Relaxed point defects in KGe3As3 (Pbam)

Each is one defect in a periodic cell, named by the atoms that it adds and removes. Nearby atoms may have rearranged, and its site needn't be the most stable one. Unless it was free, the lattice is the bulk crystal's, which may come from another functional.

One interstitial As atom (As37Ge36K12, charge -1), relaxed in r2SCAN:
85
Lattice="-10.4637 0 0 0 0 -11.3342 0 -19.2776 0" pbc="T T T"
As -5.285 -17.484 -11.298
K -8.364 -15.679 -11.312
K -2.252 -13.037 -11.272
As -9.486 -11.9 -11.333
Ge -6.396 -9.933 -11.328
Ge -4.048 -9.315 -11.329
As -0.914 -7.328 -11.333
Ge -3.384 -6.959 -11.323
K -1.932 -3.748 -11.331
As -9.479 -4.094 -9.468
As -2.401 -0.785 -9.486
As -8.269 -18.63 -9.4
As -0.885 -15.42 -9.356
As -6.273 -13.583 -9.44
As -2.944 -10.398 -9.42
Ge -9.469 -10.335 -9.443
Ge -0.978 -8.889 -9.444
As -7.508 -8.818 -9.438
As -4.163 -5.674 -9.433
Ge -6.32 -0.894 -9.396
Ge -4.407 -18.646 -9.344
K -3.368 -13.531 -7.607
Ge -7.098 -12.317 -7.563
As -9.561 -11.901 -7.56
Ge -6.415 -9.956 -7.554
K -7.124 -5.901 -7.555
K -1.965 -3.712 -7.565
Ge -1.309 -19.065 -7.53
As -4.373 -17.032 -7.518
Ge -1.877 -16.691 -7.548
K -8.495 -15.626 -7.526
Ge -4.067 -9.317 -7.528
As -0.927 -7.339 -7.547
Ge -3.394 -6.958 -7.541
Ge -8.765 -2.818 -7.542
As -6.296 -2.448 -7.528
Ge -9.437 -0.46 -7.549
As -8.304 -18.632 -5.683
As -1.082 -15.398 -5.67
As -6.307 -13.581 -5.667
As -2.937 -10.44 -5.661
Ge -9.484 -10.337 -5.671
Ge -0.988 -8.899 -5.657
As -7.522 -8.827 -5.668
As -4.167 -5.659 -5.66
As -9.538 -4.161 -5.687
As -2.47 -0.856 -5.653
Ge -6.283 -0.811 -5.685
Ge -4.363 -18.496 -5.493
As -6.314 -2.497 -3.884
Ge -1.286 -19.062 -3.784
K -8.29 -15.697 -3.822
Ge -7.116 -12.307 -3.783
As -9.578 -11.898 -3.786
Ge -6.417 -9.954 -3.785
Ge -4.064 -9.325 -3.781
As -0.925 -7.336 -3.769
Ge -3.395 -6.964 -3.782
K -7.137 -5.914 -3.779
K -1.948 -3.732 -3.775
Ge -8.774 -2.824 -3.825
Ge -9.42 -0.461 -3.799
Ge -1.752 -16.651 -3.714
K -3.284 -13.48 -3.686
As -4.248 -16.85 -3.367
As -8.236 -18.66 -1.951
As -0.602 -15.382 -2.004
Ge -6.328 -0.982 -1.997
Ge -4.42 -18.768 -1.857
As -6.25 -13.55 -1.91
As -2.938 -10.414 -1.896
Ge -9.468 -10.342 -1.892
Ge -0.978 -8.897 -1.881
As -7.505 -8.827 -1.886
As -4.16 -5.684 -1.885
As -9.466 -4.093 -1.883
As -2.357 -0.838 -1.834
As -3.879 -15.688 -0.702
Ge -1.662 -16.444 -0.091
Ge -1.271 -18.878 -0.007
Ge -7.015 -12.304 -0.003
K -7.12 -5.881 0
Ge -8.744 -2.744 -0.005
As -6.268 -2.419 -0.002
Ge -9.397 -0.361 -0.003

One interstitial As atom (As37Ge36K12, charge -3), loosely relaxed in r2SCAN:
85
Lattice="-10.4637 0 0 0 0 -11.3342 0 -19.2776 0" pbc="T T T"
Ge -1.223 -18.996 -11.29
As -4.359 -17.092 -11.332
Ge -6.594 -9.903 -11.327
Ge -4.229 -9.3 -11.291
As -1.048 -7.37 -11.263
Ge -3.501 -6.95 -11.289
K -7.183 -5.93 -11.304
K -1.907 -3.735 -11.318
As -6.211 -13.384 -9.482
Ge -9.689 -10.532 -9.454
As -9.389 -4.08 -9.451
Ge -6.254 -0.864 -9.469
As -8.242 -18.678 -9.417
Ge -4.303 -18.673 -9.436
As -3.137 -10.439 -9.405
Ge -1.131 -8.979 -9.399
As -7.786 -8.904 -9.42
As -4.233 -5.633 -9.403
As -2.321 -0.873 -9.45
As -1.647 -15.244 -9.325
As -9.803 -14.455 -9.282
As -9.781 -12.353 -7.766
As -4.211 -17.162 -7.576
K -7.3 -16.025 -7.587
Ge -7.278 -12.337 -7.576
K -1.875 -3.728 -7.552
Ge -8.643 -2.737 -7.565
As -6.152 -2.414 -7.565
Ge -9.546 -0.456 -7.568
Ge -1.433 -18.709 -7.536
Ge -0.212 -16.251 -7.522
Ge -6.648 -9.941 -7.495
Ge -4.265 -9.327 -7.518
As -1.065 -7.383 -7.526
Ge -3.509 -6.97 -7.518
K -7.14 -5.924 -7.542
K -3.469 -13.448 -7.396
Ge -9.587 -10.356 -5.832
As -8.249 -18.662 -5.739
Ge -4.299 -18.674 -5.711
As -9.389 -4.095 -5.685
Ge -6.259 -0.846 -5.678
As -6.408 -13.503 -5.639
As -3.089 -10.378 -5.626
Ge -1.073 -8.896 -5.59
As -7.677 -8.72 -5.611
As -4.207 -5.603 -5.646
As -2.354 -0.922 -5.648
As -1.091 -14.992 -5.548
Ge -1.235 -18.997 -3.857
Ge -1.851 -16.587 -3.907
K -8.702 -15.485 -3.86
As -4.341 -17.072 -3.839
Ge -7.233 -12.206 -3.789
As -9.681 -11.819 -3.826
Ge -6.556 -9.847 -3.768
K -7.111 -5.871 -3.762
K -1.891 -3.739 -3.777
Ge -8.687 -2.768 -3.791
As -6.215 -2.413 -3.782
Ge -9.358 -0.406 -3.821
K -3.411 -13.358 -3.749
Ge -4.202 -9.265 -3.741
As -1.068 -7.293 -3.723
Ge -3.503 -6.91 -3.734
As -8.211 -18.606 -1.939
Ge -4.288 -18.604 -1.929
As -1.146 -15.341 -1.937
As -6.365 -13.498 -1.946
As -3.089 -10.382 -1.859
Ge -9.599 -10.322 -1.902
Ge -1.109 -8.88 -1.855
As -7.675 -8.752 -1.878
As -9.442 -4.072 -1.894
Ge -6.237 -0.833 -1.914
As -2.289 -0.78 -1.898
As -4.241 -5.612 -1.831
K -7.798 -15.869 -0.082
K -3.354 -13.317 -0.068
As -9.693 -11.991 -0.092
Ge -1.892 -16.615 -0.036
Ge -7.206 -12.276 -0.042
Ge -8.678 -2.758 -0.015
As -6.204 -2.417 -0.039
Ge -9.339 -0.39 -0.018

One interstitial As atom (As37Ge36K12, charge +2, atomic moments summing to 0.6 μB), relaxed in r2SCAN:
85
Lattice="-10.4637 0 0 0 0 -11.3342 0 -19.2776 0" pbc="T T T"
As -4.37 -17.26 -11.332
Ge -2.029 -16.706 -11.33
Ge -4.153 -9.283 -11.333
K -1.814 -3.824 -11.331
Ge -8.563 -2.717 -11.325
As -6.082 -2.405 -11.329
Ge -9.148 -0.325 -11.329
As -1.499 -15.132 -9.568
Ge -4.155 -18.726 -9.394
As -8.023 -18.561 -9.411
As -6.42 -13.549 -9.421
As -3.041 -10.391 -9.44
Ge -9.593 -10.331 -9.4
Ge -1.087 -8.884 -9.445
As -7.619 -8.841 -9.44
As -4.173 -5.616 -9.444
As -9.329 -3.987 -9.428
Ge -6.124 -0.877 -9.417
As -2.114 -0.833 -9.442
Ge -1.011 -18.992 -7.563
As -4.203 -17.04 -7.597
K -8.656 -15.501 -7.632
As -9.641 -11.917 -7.553
Ge -4.147 -9.274 -7.55
As -0.987 -7.335 -7.556
K -7.102 -5.936 -7.555
Ge -1.739 -16.64 -7.505
K -3.54 -13.318 -7.499
Ge -7.176 -12.27 -7.533
Ge -6.494 -9.917 -7.549
Ge -3.448 -6.918 -7.549
K -1.831 -3.8 -7.548
Ge -8.552 -2.745 -7.517
As -6.071 -2.389 -7.513
Ge -9.143 -0.367 -7.522
Ge -4.135 -18.567 -5.663
As -8.034 -18.497 -5.665
As -1.085 -15.22 -5.668
As -6.456 -13.624 -5.673
As -3.033 -10.391 -5.673
Ge -9.583 -10.344 -5.675
Ge -1.071 -8.888 -5.668
As -7.634 -8.818 -5.671
As -4.173 -5.6 -5.665
As -9.362 -4.042 -5.659
Ge -6.103 -0.78 -5.66
As -2.152 -0.773 -5.658
Ge -1.011 -18.988 -3.763
Ge -1.742 -16.636 -3.829
K -3.531 -13.305 -3.843
Ge -7.175 -12.27 -3.813
As -9.64 -11.914 -3.793
Ge -6.494 -9.916 -3.799
Ge -4.147 -9.273 -3.789
As -0.983 -7.333 -3.78
Ge -3.445 -6.918 -3.783
K -7.105 -5.935 -3.777
K -1.833 -3.8 -3.778
Ge -8.553 -2.745 -3.802
As -6.072 -2.389 -3.805
Ge -9.144 -0.366 -3.801
As -4.206 -17.034 -3.731
K -8.658 -15.499 -3.704
Ge -4.153 -18.724 -1.938
As -8.024 -18.56 -1.92
As -6.412 -13.549 -1.928
As -3.043 -10.389 -1.901
Ge -9.592 -10.327 -1.946
Ge -1.087 -8.884 -1.893
As -7.617 -8.841 -1.9
As -4.173 -5.615 -1.889
As -9.33 -3.985 -1.889
Ge -6.123 -0.874 -1.905
As -2.115 -0.835 -1.883
As -1.512 -15.132 -1.763
Ge -1.04 -18.966 0.001
K -7.284 -16.002 -0.005
As -10.237 -14.557 -0.009
K -3.632 -13.151 0.001
Ge -7.16 -12.294 -0.009
As -9.608 -11.864 -0.008
Ge -6.502 -9.937 -0.005
As -0.985 -7.342 -0.002
Ge -3.449 -6.928 0
K -7.116 -5.93 0.001

One interstitial As atom (As37Ge36K12, charge -2, atomic moments summing to 0.5 μB), loosely relaxed in r2SCAN:
85
Lattice="-10.4637 0 0 0 0 -11.3342 0 -19.2776 0" pbc="T T T"
Ge -6.573 -9.909 -11.323
Ge -4.212 -9.295 -11.291
As -1.029 -7.368 -11.271
Ge -3.485 -6.945 -11.29
K -7.181 -5.926 -11.314
K -1.897 -3.737 -11.328
As -6.252 -13.407 -9.45
As -9.403 -4.084 -9.457
Ge -6.241 -0.881 -9.48
As -2.288 -0.839 -9.468
As -8.207 -18.663 -9.442
Ge -4.295 -18.672 -9.446
As -1.74 -15.196 -9.439
Ge -9.655 -10.455 -9.428
As -3.119 -10.436 -9.404
Ge -1.128 -8.955 -9.394
As -7.733 -8.866 -9.415
As -4.224 -5.62 -9.412
As -9.85 -14.625 -9.176
Ge -1.323 -18.725 -7.593
As -4.228 -17.16 -7.583
Ge -0.445 -16.206 -7.56
K -7.343 -16.028 -7.562
As -9.717 -12.1 -7.588
K -7.144 -5.906 -7.551
K -1.883 -3.72 -7.56
Ge -8.667 -2.748 -7.568
As -6.181 -2.43 -7.574
Ge -9.473 -0.429 -7.578
Ge -7.23 -12.296 -7.544
Ge -6.591 -9.918 -7.508
Ge -4.225 -9.301 -7.52
As -1.041 -7.364 -7.522
Ge -3.49 -6.947 -7.527
K -3.474 -13.478 -7.404
Ge -4.294 -18.669 -5.728
As -8.22 -18.647 -5.721
Ge -9.601 -10.345 -5.733
As -9.412 -4.102 -5.691
Ge -6.244 -0.865 -5.682
As -2.296 -0.852 -5.7
As -6.404 -13.506 -5.624
As -3.092 -10.399 -5.63
Ge -1.102 -8.902 -5.611
As -7.682 -8.751 -5.628
As -4.205 -5.615 -5.64
As -1.067 -15.006 -5.521
Ge -1.205 -18.973 -3.858
As -4.359 -17.073 -3.852
Ge -1.879 -16.586 -3.883
K -8.683 -15.517 -3.835
Ge -7.226 -12.216 -3.774
As -9.687 -11.861 -3.79
Ge -6.557 -9.858 -3.76
K -7.134 -5.894 -3.77
K -1.9 -3.729 -3.789
Ge -8.696 -2.787 -3.795
As -6.223 -2.437 -3.794
Ge -9.338 -0.415 -3.817
K -3.447 -13.376 -3.748
Ge -4.2 -9.267 -3.749
As -1.035 -7.315 -3.737
Ge -3.481 -6.919 -3.735
Ge -4.294 -18.635 -1.965
As -8.186 -18.609 -1.945
As -1.166 -15.334 -1.935
As -6.396 -13.505 -1.922
As -3.091 -10.383 -1.865
Ge -9.608 -10.345 -1.87
Ge -1.108 -8.889 -1.856
As -7.685 -8.772 -1.866
As -9.451 -4.093 -1.902
Ge -6.236 -0.865 -1.921
As -2.284 -0.799 -1.936
As -4.228 -5.62 -1.837
Ge -1.939 -16.645 -0.074
K -7.839 -15.867 -0.074
K -3.457 -13.292 -0.098
Ge -1.199 -19.002 -0.007
As -4.393 -17.126 -0.039
Ge -7.211 -12.277 -0.009
As -9.69 -11.974 -0.02
Ge -8.68 -2.775 -0.026
As -6.203 -2.443 -0.04
Ge -9.314 -0.401 -0.033

K in place of one Ge atom (As36Ge35K13, charge +1), relaxed in r2SCAN:
84
Lattice="-10.4637 0 0 0 0 -11.3342 0 -19.2776 0" pbc="T T T"
K -8.41 -3.452 -10.128
As -8.255 -18.873 -9.723
Ge -6.107 -0.808 -9.564
Ge -4.262 -18.467 -9.473
As -1.118 -15.205 -9.516
As -6.345 -13.697 -9.496
Ge -9.492 -10.461 -9.506
As -2.98 -10.482 -9.509
Ge -0.989 -9.022 -9.507
As -7.553 -8.917 -9.496
As -4.119 -5.751 -9.493
As -2.253 -0.664 -9.498
K -8.66 -15.509 -7.655
Ge -1.148 -18.838 -7.604
As -4.292 -16.92 -7.582
Ge -1.831 -16.48 -7.602
K -3.422 -13.379 -7.622
Ge -7.086 -12.386 -7.611
As -9.549 -12.014 -7.619
Ge -6.422 -10.02 -7.613
Ge -4.074 -9.368 -7.606
As -0.897 -7.471 -7.615
Ge -3.33 -7.028 -7.593
K -2.822 -3.348 -7.592
As -6.136 -2.287 -7.573
Ge -9.259 -0.197 -7.553
K -6.944 -6.093 -7.469
As -10.03 -4.397 -7.33
Ge -8.565 -2.498 -7.134
As -7.972 -18.292 -5.816
Ge -4.184 -18.476 -5.696
As -1.091 -15.14 -5.74
As -6.341 -13.694 -5.73
Ge -9.491 -10.469 -5.727
As -2.965 -10.492 -5.724
Ge -0.982 -9.022 -5.721
As -7.549 -8.937 -5.713
As -4.063 -5.729 -5.694
Ge -6.13 -0.695 -5.669
As -2.189 -0.664 -5.681
As -8.669 -4.073 -5.291
K -1.618 -3.817 -3.959
Ge -9.205 -19.233 -3.912
As -4.349 -16.857 -3.87
Ge -1.883 -16.422 -3.855
Ge -1.133 -18.737 -3.832
K -8.682 -15.478 -3.816
K -3.438 -13.351 -3.839
Ge -7.084 -12.4 -3.837
As -9.551 -12.012 -3.833
Ge -6.414 -10.04 -3.837
Ge -4.063 -9.38 -3.828
As -0.86 -7.463 -3.829
Ge -3.294 -7.047 -3.837
K -6.773 -6.197 -3.773
As -6.213 -2.224 -3.726
Ge -8.702 -2.304 -3.546
Ge -4.262 -18.401 -1.979
As -3.996 -5.702 -1.969
As -2.326 -0.637 -2.041
As -8.11 -18.407 -1.877
As -1.149 -15.163 -1.933
As -6.345 -13.7 -1.945
Ge -9.5 -10.475 -1.934
As -2.953 -10.482 -1.937
As -7.55 -8.956 -1.942
Ge -0.973 -9 -1.923
Ge -6.129 -0.673 -1.836
As -9.764 -2.801 -1.462
Ge -9.453 -0.558 -0.416
K -6.759 -6.237 -0.156
Ge -1.211 -18.869 -0.122
Ge -1.886 -16.508 -0.063
K -3.439 -13.391 -0.05
Ge -7.09 -12.405 -0.054
Ge -4.073 -9.357 -0.059
Ge -3.306 -7.012 -0.057
K -2.468 -3.419 -0.142
As -5.669 -2.266 -0.086
As -4.351 -16.902 -0.033
K -8.654 -15.588 -0.026
As -9.552 -12.027 -0.049
Ge -6.42 -10.036 -0.046
As -0.87 -7.431 -0.037

K in place of one Ge atom (As36Ge35K13, charge +3), relaxed in r2SCAN:
84
Lattice="-10.4637 0 0 0 0 -11.3342 0 -19.2776 0" pbc="T T T"
Ge -0.998 -18.976 -11.329
Ge -1.666 -16.569 -11.33
K -4.161 -2.932 -11.331
As -7.246 -1.892 -11.316
Ge -8.994 -0.076 -11.318
Ge -4.144 -18.544 -9.492
As -0.96 -15.253 -9.452
Ge -9.396 -10.509 -9.457
As -2.935 -10.503 -9.462
Ge -0.912 -9.109 -9.458
As -3.89 -5.7 -9.485
As -6.169 -13.627 -9.448
As -7.505 -8.91 -9.449
As -2.151 -0.78 -9.449
Ge -6.275 -0.551 -9.41
As -8.112 -18.201 -9.32
As -9.606 -4.283 -7.683
As -4.262 -16.924 -7.634
Ge -1.795 -16.517 -7.59
K -3.26 -13.338 -7.562
Ge -6.929 -12.341 -7.556
As -9.408 -12.028 -7.556
Ge -6.344 -9.963 -7.561
Ge -3.997 -9.336 -7.576
As -0.766 -7.524 -7.6
Ge -3.182 -7.023 -7.574
K -6.743 -6.119 -7.554
Ge -1.13 -18.864 -7.549
K -8.553 -15.336 -7.528
K -2.546 -3.442 -7.53
As -6.067 -2.08 -7.5
Ge -9.222 -0.093 -7.48
Ge -8.444 -2.354 -6.907
Ge -4.118 -18.339 -5.656
As -8.064 -18.198 -5.663
As -1.062 -15.269 -5.666
As -6.156 -13.636 -5.677
Ge -9.392 -10.465 -5.683
As -2.92 -10.453 -5.677
Ge -0.901 -9.042 -5.674
As -7.487 -8.884 -5.674
As -3.961 -5.755 -5.671
As -10.399 -5.186 -5.652
As -2.247 -0.661 -5.658
Ge -6.076 -0.442 -5.653
Ge -8.455 -2.34 -4.406
Ge -1.134 -18.859 -3.774
K -8.554 -15.338 -3.801
K -3.261 -13.338 -3.785
Ge -6.924 -12.339 -3.798
As -9.404 -12.019 -3.803
Ge -6.339 -9.961 -3.795
Ge -3.992 -9.336 -3.768
Ge -3.18 -7.023 -3.77
K -6.765 -6.101 -3.803
K -2.577 -3.427 -3.81
As -6.082 -2.082 -3.806
Ge -9.228 -0.08 -3.839
As -4.269 -16.915 -3.686
Ge -1.799 -16.513 -3.74
As -0.765 -7.531 -3.745
As -9.629 -4.257 -3.624
As -8.114 -18.209 -1.993
As -0.96 -15.258 -1.879
As -6.165 -13.63 -1.909
Ge -9.394 -10.51 -1.893
As -2.936 -10.51 -1.889
Ge -0.913 -9.115 -1.888
As -7.504 -8.91 -1.903
As -3.896 -5.701 -1.862
As -2.148 -0.783 -1.868
Ge -6.276 -0.557 -1.892
Ge -4.142 -18.547 -1.837
As -4.136 -16.954 -0.001
K -8.47 -15.394 0
K -3.256 -13.395 -0.004
Ge -6.922 -12.35 -0.014
As -9.401 -12.054 -0.008
Ge -6.35 -9.971 -0.012
Ge -3.999 -9.352 -0.007
As -0.752 -7.563 -0.008
Ge -3.165 -7.043 -0.007
K -6.755 -6.247 -0.01
K -0.464 -4.262 -0.042

K in place of one Ge atom (As36Ge35K13, charge -1), relaxed in r2SCAN:
84
Lattice="-10.4637 0 0 0 0 -11.3342 0 -19.2776 0" pbc="T T T"
Ge -1.139 -18.934 -11.333
K -3.428 -13.302 -11.304
Ge -6.518 -9.917 -11.274
Ge -4.129 -9.311 -11.303
As -1.003 -7.223 -11.298
Ge -3.465 -6.934 -11.322
K -7.146 -6.008 -11.268
Ge -4.214 -18.555 -9.458
As -1.083 -15.254 -9.451
As -2.931 -10.347 -9.457
Ge -0.734 -8.898 -9.46
As -8.138 -18.473 -9.448
As -6.637 -13.562 -9.446
K -10.048 -11.828 -9.444
As -7.8 -8.987 -9.441
As -4.169 -5.576 -9.44
As -9.351 -3.951 -9.443
As -2.246 -0.785 -9.447
Ge -6.184 -0.719 -9.449
Ge -1.14 -18.933 -7.568
As -4.291 -16.988 -7.573
Ge -1.83 -16.567 -7.562
K -3.441 -13.303 -7.602
Ge -6.51 -9.925 -7.622
Ge -4.121 -9.32 -7.588
As -1.004 -7.237 -7.606
Ge -3.469 -6.94 -7.564
K -7.144 -6.015 -7.627
K -1.866 -3.802 -7.55
As -6.12 -2.281 -7.561
Ge -9.256 -0.307 -7.556
K -8.506 -15.586 -7.506
Ge -8.585 -2.673 -7.549
Ge -7.106 -12.304 -7.379
As -9.478 -12.289 -6.537
As -8.14 -18.477 -5.666
Ge -4.214 -18.538 -5.671
As -1.063 -15.295 -5.671
As -2.923 -10.342 -5.683
Ge -1.047 -8.726 -5.67
As -4.244 -5.597 -5.691
As -9.36 -3.959 -5.663
As -2.253 -0.777 -5.681
Ge -6.179 -0.714 -5.675
As -6.086 -13.67 -5.646
Ge -9.485 -10.118 -5.623
As -7.451 -8.791 -5.629
Ge -1.149 -18.951 -3.783
As -4.3 -16.979 -3.78
Ge -1.839 -16.599 -3.791
K -8.502 -15.484 -3.782
K -3.135 -13.24 -3.785
Ge -6.913 -12.392 -3.778
As -9.45 -12.085 -3.759
Ge -6.364 -9.99 -3.781
Ge -4.047 -9.273 -3.779
As -1.021 -7.183 -3.78
Ge -3.502 -6.873 -3.784
K -7.121 -5.863 -3.783
K -1.907 -3.749 -3.78
Ge -8.592 -2.662 -3.78
As -6.123 -2.261 -3.775
Ge -9.262 -0.303 -3.778
Ge -9.483 -10.107 -1.957
As -8.14 -18.472 -1.897
Ge -4.214 -18.542 -1.892
As -1.069 -15.304 -1.904
As -6.085 -13.661 -1.909
As -2.926 -10.336 -1.88
As -7.446 -8.781 -1.929
Ge -1.051 -8.725 -1.888
As -4.236 -5.6 -1.87
As -9.354 -3.952 -1.889
As -2.252 -0.781 -1.88
Ge -6.18 -0.712 -1.878
As -9.477 -12.276 -1.018
Ge -7.107 -12.297 -0.178
K -8.507 -15.582 -0.052
As -4.295 -16.979 -0.002
Ge -1.833 -16.57 -0.005
K -1.867 -3.798 -0.007
Ge -8.58 -2.669 -0.001
As -6.114 -2.286 0
Ge -9.254 -0.305 -0.002

K in place of one Ge atom (As36Ge35K13, charge -3), relaxed in r2SCAN:
84
Lattice="-10.4637 0 0 0 0 -11.3342 0 -19.2776 0" pbc="T T T"
K -3.3 -13.205 -11.327
Ge -4.162 -9.272 -11.299
As -1.098 -7.107 -11.332
K -7.187 -6.098 -11.284
Ge -8.594 -2.674 -11.33
Ge -6.505 -9.983 -11.247
Ge -4.233 -18.547 -9.459
As -1.012 -15.271 -9.473
As -2.268 -0.784 -9.457
As -8.161 -18.483 -9.447
As -6.227 -13.668 -9.448
K -10.2 -11.482 -9.439
As -2.908 -10.201 -9.437
As -7.742 -8.964 -9.446
Ge -0.761 -8.642 -9.422
As -4.256 -5.527 -9.433
As -9.378 -3.959 -9.446
Ge -6.2 -0.722 -9.445
Ge -6.5 -9.976 -7.651
Ge -1.161 -18.934 -7.573
As -4.304 -16.979 -7.577
Ge -1.835 -16.563 -7.595
K -3.304 -13.202 -7.566
Ge -4.155 -9.268 -7.564
K -7.187 -6.107 -7.602
Ge -8.59 -2.672 -7.566
As -6.128 -2.28 -7.55
K -8.369 -15.555 -7.546
Ge -6.995 -12.396 -7.485
As -1.091 -7.1 -7.52
Ge -3.538 -6.876 -7.535
K -1.922 -3.789 -7.545
Ge -9.275 -0.308 -7.547
As -9.337 -12.556 -6.791
Ge -4.234 -18.551 -5.69
As -8.166 -18.451 -5.664
As -1.067 -15.334 -5.683
Ge -9.51 -10.396 -5.721
As -2.945 -10.301 -5.689
As -7.546 -8.903 -5.697
Ge -0.971 -8.792 -5.74
As -9.349 -3.946 -5.664
As -2.274 -0.798 -5.691
Ge -6.212 -0.707 -5.67
As -6 -13.606 -5.61
As -4.281 -5.576 -5.617
Ge -1.171 -18.957 -3.797
As -4.324 -16.988 -3.804
Ge -1.866 -16.603 -3.794
K -8.612 -15.178 -3.792
K -3.056 -13.145 -3.781
Ge -6.954 -12.325 -3.784
As -9.551 -11.846 -3.785
Ge -6.417 -9.947 -3.779
Ge -4.079 -9.26 -3.77
As -0.955 -7.303 -3.768
Ge -3.454 -6.893 -3.756
K -7.201 -6.041 -3.773
K -1.879 -3.827 -3.779
Ge -8.579 -2.666 -3.769
As -6.114 -2.272 -3.783
Ge -9.28 -0.309 -3.788
As -6.003 -13.606 -1.959
As -8.169 -18.46 -1.911
Ge -4.234 -18.545 -1.911
As -1.058 -15.323 -1.916
As -2.949 -10.29 -1.855
As -7.551 -8.906 -1.853
As -4.286 -5.558 -1.908
As -9.359 -3.958 -1.886
As -2.272 -0.79 -1.893
Ge -6.21 -0.706 -1.899
Ge -9.514 -10.402 -1.837
Ge -0.971 -8.79 -1.791
As -9.342 -12.556 -0.755
Ge -6.996 -12.402 -0.077
Ge -1.156 -18.935 -0.01
As -4.303 -16.987 -0.015
Ge -1.831 -16.564 -0.013
K -8.36 -15.561 -0.043
Ge -3.545 -6.878 0
K -1.932 -3.783 -0.008
As -6.132 -2.273 -0.011
Ge -9.268 -0.307 -0.011

K in place of one Ge atom (As36Ge35K13, charge +2, atomic moments summing to 0.5 μB), loosely relaxed in r2SCAN:
84
Lattice="-10.4637 0 0 0 0 -11.3342 0 -19.2776 0" pbc="T T T"
K -0.498 -4.568 -10.317
As -2.883 -10.503 -9.556
As -3.865 -5.708 -9.57
Ge -4.273 -18.467 -9.496
As -1.104 -15.229 -9.46
As -6.239 -13.696 -9.534
Ge -9.36 -10.483 -9.54
Ge -0.875 -9.085 -9.533
As -7.445 -8.909 -9.542
As -2.286 -0.706 -9.509
As -8.256 -18.435 -9.41
Ge -6.285 -0.605 -9.445
Ge -6.971 -12.386 -7.65
As -9.434 -12.024 -7.651
Ge -6.325 -10.014 -7.654
Ge -3.98 -9.364 -7.673
As -0.777 -7.516 -7.66
Ge -1.251 -18.891 -7.555
As -4.377 -16.965 -7.569
Ge -1.905 -16.53 -7.597
K -8.599 -15.485 -7.59
K -3.352 -13.363 -7.639
Ge -3.192 -7.035 -7.648
K -6.81 -6.035 -7.611
As -6.222 -2.228 -7.612
K -2.937 -3.287 -7.499
Ge -8.66 -2.547 -7.542
Ge -9.371 -0.214 -7.482
As -9.937 -4.587 -7.376
As -6.24 -13.692 -5.762
Ge -9.369 -10.474 -5.769
As -2.882 -10.491 -5.786
Ge -0.875 -9.059 -5.773
As -7.446 -8.915 -5.764
Ge -4.291 -18.525 -5.668
As -1.118 -15.227 -5.735
As -3.963 -5.768 -5.745
As -8.171 -18.419 -5.648
Ge -6.275 -0.717 -5.638
As -2.286 -0.713 -5.621
As -8.555 -3.977 -5.498
K -1.377 -3.992 -4.106
K -3.354 -13.345 -3.866
Ge -6.968 -12.392 -3.87
As -9.431 -12.022 -3.883
Ge -6.323 -10.022 -3.885
Ge -3.973 -9.397 -3.878
As -0.757 -7.486 -3.899
Ge -3.195 -7.081 -3.895
Ge -1.159 -18.785 -3.815
As -4.371 -16.898 -3.836
Ge -1.902 -16.471 -3.829
K -8.645 -15.448 -3.839
K -6.743 -6.124 -3.848
As -6.311 -2.199 -3.65
Ge -9.285 -0.161 -3.708
Ge -8.771 -2.548 -3.236
As -6.24 -13.7 -1.981
Ge -9.364 -10.486 -1.992
As -2.864 -10.493 -1.986
Ge -0.86 -9.061 -2.029
As -7.444 -8.923 -1.987
As -3.88 -5.734 -2.026
As -2.268 -0.646 -1.964
Ge -4.228 -18.398 -1.917
As -8.169 -18.223 -1.886
As -1.124 -15.201 -1.933
Ge -6.236 -0.486 -1.908
As -8.792 -2.49 -0.444
K -3.504 -3.103 -0.328
Ge -1.21 -18.824 -0.057
K -3.351 -13.352 -0.075
Ge -6.958 -12.391 -0.093
As -9.421 -12.018 -0.097
Ge -6.323 -10.016 -0.099
Ge -3.973 -9.37 -0.1
As -0.762 -7.56 -0.113
Ge -3.181 -7.042 -0.131
K -6.756 -6.058 -0.088
As -6.445 -2.098 -0.061
Ge -9.319 -0.133 -0.063
As -4.338 -16.874 -0.018
Ge -1.874 -16.476 -0.028
K -8.645 -15.433 -0.008
